Relaxed crystal structures

Rb2CaSnTe4 (I-42m), relaxed in r2SCAN+rVV10:
{"group": "I-42m", "cell": {"a": 8.797, "c": 7.72}, "sites": [["Rb", "4c", 0, 0.5, 0], ["Ca", "2a", 0, 0, 0], ["Sn", "2b", 0, 0, 0.5], ["Te", "8i", 0.1774, 0.1774, 0.2806]]}

Rb2BaSnTe4 (P21212), relaxed in r2SCAN+rVV10:
{"group": "P2_12_12", "cell": {"a": 8.344, "b": 8.651, "c": 8.904}, "sites": [["Rb", "2a", 0, 0, 0.1964], ["Rb", "2b", 0, 0.5, 0.7618], ["Ba", "2a", 0, 0, 0.6812], ["Sn", "2b", 0, 0.5, 0.2592], ["Te", "4c", 0.1735, 0.7046, 0.4391], ["Te", "4c", 0.2155, 0.3376, 0.0827]]}

Tl2BaSnTe4 (Ama2), relaxed in r2SCAN+rVV10:
{"group": "Ama2", "cell": {"a": 11.936, "b": 11.473, "c": 8.262}, "sites": [["Tl", "4a", 0, 0, 0.4989], ["Tl", "4b", 0.25, 0.2295, 0.52], ["Ba", "4a", 0, 0, 0.0369], ["Sn", "4b", 0.25, 0.2688, 0.0317], ["Te", "8c", 0.4438, 0.269, 0.2232], ["Te", "4b", 0.25, 0.4522, 0.8098], ["Te", "4b", 0.25, 0.0647, 0.851]]}
